Relaxed structures from a DFT study of Hf(N(CH3)2)(NH2) adsorbed on Hf/N-terminated HfN(100)

They can include metastable forms and reference structures, such as a clean host or a free molecule. Learned potentials proposed many of the starting structures, and made any amorphous part.

A slab (C2H8Hf41N42), relaxed in rev-vdW-DF2 with the first 40 atoms held:
93
Lattice="10.1277 0 0 0 10.1277 0 0 0 25" pbc="T T F"
N 0.01 0 6
Hf 5.074 0 6
N 3.048 1.013 6
Hf 8.112 1.013 6
Hf 1.023 2.026 6
N 6.087 2.026 6
Hf 4.061 3.038 6
N 9.125 3.038 6
N 2.035 4.051 6
Hf 7.099 4.051 6
Hf 0.01 5.064 6
N 5.074 5.064 6
Hf 3.048 6.077 6
N 8.112 6.077 6
N 1.023 7.089 6
Hf 6.087 7.089 6
N 4.061 8.102 6
Hf 9.125 8.102 6
Hf 2.035 9.115 6
N 7.099 9.115 6
Hf 0.01 0 8.265
N 5.074 0 8.265
Hf 3.048 1.013 8.265
N 8.112 1.013 8.265
N 1.023 2.026 8.265
Hf 6.087 2.026 8.265
N 4.061 3.038 8.265
Hf 9.125 3.038 8.265
Hf 2.035 4.051 8.265
N 7.099 4.051 8.265
N 0.01 5.064 8.265
Hf 5.074 5.064 8.265
N 3.048 6.077 8.265
Hf 8.112 6.077 8.265
Hf 1.023 7.089 8.265
N 6.087 7.089 8.265
Hf 4.061 8.102 8.265
N 9.125 8.102 8.265
N 2.035 9.115 8.265
Hf 7.099 9.115 8.265
Hf 5.055 0.009 10.527
Hf 8.139 1.022 10.525
Hf 4.035 3.027 10.529
N 9.126 3.036 10.541
Hf 7.119 4.041 10.531
Hf 0.015 5.037 10.527
Hf 3.041 6.066 10.52
Hf 6.086 7.088 10.518
Hf 9.133 8.112 10.52
Hf 2.033 9.143 10.528
N 0.013 0.001 10.565
N 3.049 1.015 10.553
Hf 1.023 2.026 10.626
N 6.087 2.025 10.551
N 2.032 4.05 10.565
N 5.076 5.055 10.559
N 8.117 6.079 10.553
N 1.024 7.09 10.562
N 4.056 8.1 10.556
N 7.097 9.122 10.557
Hf 6.089 2.025 12.694
Hf 5.089 5.07 12.706
Hf 8.109 6.085 12.7
Hf 1.024 7.091 12.705
Hf 4.066 8.089 12.701
Hf 7.084 9.104 12.701
Hf 3.097 0.987 12.84
N 8.08 0.999 12.79
N 1.019 2.027 12.818
N 4.09 3.05 12.809
Hf 9.076 3.065 12.819
Hf 2.065 4.103 12.806
N 7.078 4.061 12.844
N 10.126 5.097 12.796
N 6.087 7.089 12.842
N 2.047 9.085 12.812
N 5.096 10.116 12.837
Hf 10.11 10.075 12.806
N 3.055 6.087 12.855
N 9.119 8.09 12.858
Hf 0.982 2.045 14.878
N 2.912 1.087 15.172
N 9.139 3.02 15.207
H 8.089 1.191 15.425
H 9.954 4.963 15.445
H 7.05 2.659 15.498
H 8.157 4.897 15.516
H 2.945 0.149 15.59
H 3.675 1.635 15.587
C 8.041 2.23 15.779
C 9.099 4.367 15.793
H 8.078 2.228 16.887
H 9.123 4.327 16.9

A slab (C2H8Hf41N42), relaxed in rev-vdW-DF2 with the first 40 atoms held:
93
Lattice="10.1277 0 0 0 10.1277 0 0 0 25" pbc="T T F"
N 0.01 0 6
Hf 5.074 0 6
N 3.048 1.013 6
Hf 8.112 1.013 6
Hf 1.023 2.026 6
N 6.087 2.026 6
Hf 4.061 3.038 6
N 9.125 3.038 6
N 2.035 4.051 6
Hf 7.099 4.051 6
Hf 0.01 5.064 6
N 5.074 5.064 6
Hf 3.048 6.077 6
N 8.112 6.077 6
N 1.023 7.089 6
Hf 6.087 7.089 6
N 4.061 8.102 6
Hf 9.125 8.102 6
Hf 2.035 9.115 6
N 7.099 9.115 6
Hf 0.01 0 8.265
N 5.074 0 8.265
Hf 3.048 1.013 8.265
N 8.112 1.013 8.265
N 1.023 2.026 8.265
Hf 6.087 2.026 8.265
N 4.061 3.038 8.265
Hf 9.125 3.038 8.265
Hf 2.035 4.051 8.265
N 7.099 4.051 8.265
N 0.01 5.064 8.265
Hf 5.074 5.064 8.265
N 3.048 6.077 8.265
Hf 8.112 6.077 8.265
Hf 1.023 7.089 8.265
N 6.087 7.089 8.265
Hf 4.061 8.102 8.265
N 9.125 8.102 8.265
N 2.035 9.115 8.265
Hf 7.099 9.115 8.265
Hf 8.084 1.01 10.528
Hf 1.034 2.019 10.52
Hf 4.073 3.012 10.529
Hf 7.09 4.032 10.527
Hf 0.011 5.063 10.518
Hf 3.058 6.096 10.531
Hf 6.077 7.116 10.525
N 4.064 8.103 10.541
Hf 9.115 8.11 10.52
Hf 2.062 9.12 10.527
N 0.009 0.001 10.562
Hf 5.074 0 10.626
N 3.049 1.009 10.565
N 6.085 2.026 10.553
N 9.127 3.034 10.556
N 2.044 4.053 10.559
N 5.075 5.064 10.551
N 8.105 6.074 10.557
N 1.021 7.094 10.552
N 7.098 9.118 10.565
Hf 0.008 0.001 12.705
Hf 9.137 3.042 12.701
Hf 2.029 4.066 12.706
Hf 5.074 5.066 12.694
Hf 8.123 6.061 12.701
Hf 1.014 7.086 12.7
Hf 2.996 1.042 12.806
N 8.142 1.024 12.812
Hf 6.112 2.074 12.84
N 4.049 3.067 12.809
N 7.111 4.073 12.837
N 0.011 5.064 12.842
N 3.038 6.055 12.845
N 6.101 7.057 12.79
Hf 4.034 8.054 12.819
N 2.002 9.104 12.795
Hf 7.152 9.087 12.806
N 5.072 10.124 12.818
N 1.012 2.033 12.855
N 9.137 8.096 12.858
Hf 5.053 10.085 14.878
N 6.013 1.886 15.172
N 4.076 8.116 15.207
H 5.904 7.063 15.427
H 2.132 8.931 15.44
H 4.434 6.026 15.499
H 2.2 7.134 15.515
H 6.953 1.918 15.588
H 5.468 2.65 15.589
C 4.864 7.017 15.781
C 2.728 8.077 15.791
H 4.864 7.055 16.888
H 2.765 8.104 16.898
